Relaxed surfaces of C3Ta4Nb2Hg3 (P-3m1)

Miller indices refer to the conventional cell with roughly a = 3.1 Å, c = 22.6 Å. A slab's termination, or an adsorbate's site, needn't be the most stable one. Unless it was free, the lattice is the bulk crystal's, which may come from another functional.

A (0001) slab (3 C, 3 Hg, 2 Nb and 4 Ta atoms), relaxed in r2SCAN with the first 7 atoms held:
12
Lattice="3.1328 0 0 -1.5664 2.7131 0 0 0 34.6998" pbc="T T F"
Nb 1.566 0.904 12.541
C 0 0 13.771
Ta 0 1.809 14.988
Ta 1.566 0.904 17.456
C 0 0 18.695
Ta 0 1.809 19.934
Ta 1.566 0.904 22.401
Hg 0 0 7.288
Hg 0 1.809 10.139
C 0 0 23.624
Nb 0 1.809 24.85
Hg 1.566 0.904 27.245

A (0001) slab (6 C, 6 Hg, 4 Nb and 8 Ta atoms), relaxed in r2SCAN with the first 18 atoms held:
24
Lattice="3.1328 0 0 0 5.4262 0 0 0 37.3895" pbc="T T F"
Nb 1.566 0.904 12.541
Nb 0 3.617 12.541
C 0 0 13.771
C 1.566 2.713 13.771
Ta 0 1.809 14.988
Ta 1.566 4.522 14.988
Ta 1.566 0.904 17.456
Ta 0 3.617 17.456
C 0 0 18.695
C 1.566 2.713 18.695
Ta 0 1.809 19.934
Ta 1.566 4.522 19.934
Ta 1.566 0.904 22.401
Ta 0 3.617 22.401
C 0 0 23.618
C 1.566 2.713 23.618
Nb 0 1.809 24.849
Nb 1.566 4.522 24.849
Hg 0 1.604 7.218
Hg 0 1.83 10.145
Hg 1.566 4.539 10.153
Hg 1.566 0.883 27.244
Hg 0 3.6 27.237
Hg 1.566 1.109 30.172
